Relaxed surfaces of SrO (Fm-3m)

Miller indices refer to the conventional cell with roughly a = 5.2 Å. A slab's termination, or an adsorbate's site, needn't be the most stable one. Unless it was free, the lattice is the bulk crystal's, which may come from another functional.

A (100) slab with H2O added as an adsorbate (2 H, 13 O and 12 Sr atoms), relaxed in r2SCAN with the first 8 atoms held:
27
Lattice="7.2971 0 0 0 7.2971 0 0 0 20.5598" pbc="T T F"
O 3.651 0.001 6.525
Sr 1.819 1.826 6.477
Sr 5.467 1.824 6.483
O 0.001 3.648 6.525
O 3.649 3.647 6.53
Sr 1.822 5.474 6.481
Sr 5.47 5.473 6.48
O 0.003 7.296 6.531
Sr 0.003 0 9.042
Sr 3.641 0.001 9.041
O 1.821 1.828 9.02
O 5.472 1.817 9.035
Sr 3.655 3.648 9.013
Sr 7.285 3.649 9.011
O 1.824 5.469 9.022
O 5.47 5.48 9.034
O 3.653 3.65 11.5
O 7.285 3.652 11.499
O 3.663 0.007 11.562
Sr 5.472 1.834 11.602
Sr 1.822 1.911 11.58
Sr 1.82 5.386 11.58
Sr 5.468 5.462 11.6
O 7.276 7.296 11.564
H 2.648 0.003 12.894
H 1.006 7.296 12.904
O 1.829 0.001 13.498

A (100) slab with H2O added as an adsorbate (2 H, 13 O and 12 Sr atoms), relaxed in r2SCAN with the first 8 atoms held:
27
Lattice="7.2971 0 0 0 7.2971 0 0 0 20.5598" pbc="T T F"
O 3.651 0.001 6.525
Sr 1.819 1.826 6.477
Sr 5.467 1.824 6.483
O 0.001 3.648 6.525
O 3.649 3.647 6.53
Sr 1.822 5.474 6.481
Sr 5.47 5.473 6.48
O 0.003 7.296 6.531
O 1.836 1.82 9.028
O 5.456 1.823 9.035
Sr 3.646 3.678 9.021
Sr 7.296 3.662 9.023
O 1.812 5.479 9.036
O 5.484 5.477 9.03
Sr 7.295 7.287 8.994
Sr 3.648 7.268 9.057
O 7.295 0.15 11.464
Sr 1.874 1.874 11.54
O 0.005 3.564 11.45
Sr 5.42 1.878 11.559
O 3.642 3.66 11.559
O 3.65 7.287 11.553
Sr 1.821 5.403 11.747
Sr 5.467 5.399 11.733
H 7.283 7.073 12.399
O 7.266 5.963 13.495
H 7.263 6.166 14.43

A (100) slab with H2O added as an adsorbate (2 H, 13 O and 12 Sr atoms), relaxed in r2SCAN with the first 8 atoms held:
27
Lattice="7.2971 0 0 0 7.2971 0 0 0 20.5598" pbc="T T F"
O 3.651 0.001 6.525
Sr 1.819 1.826 6.477
Sr 5.467 1.824 6.483
O 0.001 3.648 6.525
O 3.649 3.647 6.53
Sr 1.822 5.474 6.481
Sr 5.47 5.473 6.48
O 0.003 7.296 6.531
Sr 3.654 0.003 8.99
Sr 7.281 0 9.025
O 1.822 1.843 9.031
O 5.466 1.812 9.037
Sr 7.263 3.653 9.018
O 1.829 5.46 9.033
O 5.462 5.488 9.026
Sr 3.676 3.649 9.059
O 0.088 7.295 11.449
O 3.504 0.009 11.466
Sr 1.772 5.425 11.541
Sr 1.767 1.883 11.558
O 3.657 3.647 11.554
O 7.281 3.657 11.559
Sr 5.542 1.827 11.731
Sr 5.537 5.475 11.754
H 3.854 0.011 12.41
O 4.972 0.009 13.501
H 4.825 0.024 14.447

A (100) slab with NH3 added as an adsorbate (3 H, 1 N, 12 O and 12 Sr atoms), relaxed in r2SCAN with the first 8 atoms held:
28
Lattice="7.2971 0 0 0 7.2971 0 0 0 20.5598" pbc="T T F"
O 3.651 0.001 6.525
Sr 1.819 1.826 6.477
Sr 5.467 1.824 6.483
O 0.001 3.648 6.525
O 3.649 3.647 6.53
Sr 1.822 5.474 6.481
Sr 5.47 5.473 6.48
O 0.003 7.296 6.531
O 1.821 1.827 9.033
O 5.471 1.825 9.023
Sr 0.004 3.655 9.036
Sr 3.64 3.655 9.029
O 1.82 5.471 9.015
O 5.472 5.472 9.033
Sr 0.004 7.292 9.028
Sr 3.642 7.293 9.02
O 3.65 0.006 11.519
O 7.29 0.006 11.525
O 3.651 3.645 11.527
Sr 1.83 1.817 11.558
Sr 5.461 1.814 11.56
O 7.265 3.621 11.568
Sr 5.464 5.481 11.56
Sr 1.853 5.506 11.654
H 0.408 4.023 13.334
N 0.925 4.528 14.091
H 1.444 3.854 14.641
H 0.255 4.96 14.715

A (100) slab with NH3 added as an adsorbate (3 H, 1 N, 12 O and 12 Sr atoms), relaxed in r2SCAN with the first 8 atoms held:
28
Lattice="7.2971 0 0 0 7.2971 0 0 0 20.5598" pbc="T T F"
O 3.651 0.001 6.525
Sr 1.819 1.826 6.477
Sr 5.467 1.824 6.483
O 0.001 3.648 6.525
O 3.649 3.647 6.53
Sr 1.822 5.474 6.481
Sr 5.47 5.473 6.48
O 0.003 7.296 6.531
Sr 0.017 -0.001 9.048
Sr 3.619 0.002 9.014
O 1.811 1.836 9.02
O 5.473 1.816 9.035
Sr 0.004 3.65 8.993
Sr 3.63 3.648 9.034
O 1.814 5.46 9.029
O 5.469 5.482 9.033
O 3.642 0.004 11.543
O 3.721 3.647 11.477
O 7.17 3.651 11.492
O 7.294 7.295 11.53
Sr 5.419 1.778 11.551
Sr 5.417 5.527 11.571
Sr 1.871 1.792 11.725
Sr 1.877 5.506 11.704
H 0.333 3.655 12.389
N 1.406 3.656 13.639
H 2.388 3.669 13.91
H 0.896 3.661 14.518

A (100) slab (12 O and 12 Sr atoms), relaxed in r2SCAN with the first 8 atoms held:
24
Lattice="7.2971 0 0 0 7.2971 0 0 0 20.5598" pbc="T T F"
O 3.651 0.001 6.525
Sr 1.819 1.826 6.477
Sr 5.467 1.824 6.483
O 0.001 3.648 6.525
O 3.649 3.647 6.53
Sr 1.822 5.474 6.481
Sr 5.47 5.473 6.48
O 0.003 7.296 6.531
Sr 3.646 0.001 9.028
Sr 7.295 0 9.029
O 1.822 1.825 9.027
O 5.47 1.824 9.029
Sr 3.646 3.649 9.029
Sr 7.295 3.649 9.027
O 1.823 5.473 9.028
O 5.47 5.473 9.028
O 3.646 0.001 11.526
O 7.296 0 11.531
O 3.646 3.65 11.531
O 7.295 3.649 11.526
Sr 1.822 1.826 11.575
Sr 5.471 1.825 11.577
Sr 1.823 5.474 11.578
Sr 5.471 5.473 11.575

A (100) slab (3 O and 3 Sr atoms), relaxed in r2SCAN:
6
Lattice="3.6486 0 0 0 3.6486 0 0 0 20.5598" pbc="T T F"
Sr 1.824 1.824 7.73
O 0 0 7.777
Sr 0 0 10.28
O 1.824 1.824 10.28
O 0 0 12.783
Sr 1.824 1.824 12.83

A (100) slab with F added as an adsorbate (1 F, 6 O and 6 Sr atoms, net moment 1 μB), relaxed in r2SCAN with the first 8 atoms held:
13
Lattice="3.6486 3.6486 0 -3.6486 3.6486 0 0 0 20.5598" pbc="T T F"
O 0 0 6.527
Sr -1.824 1.824 6.48
Sr 1.824 1.824 6.48
O 0 3.649 6.527
Sr 0 0 9.03
O -1.824 1.824 9.03
O 1.824 1.824 9.03
Sr 0 3.649 9.03
O 0.003 3.769 11.407
O 0.001 7.23 11.507
Sr -1.757 1.857 11.766
Sr 1.769 1.858 11.763
F 0.01 2.554 13.279
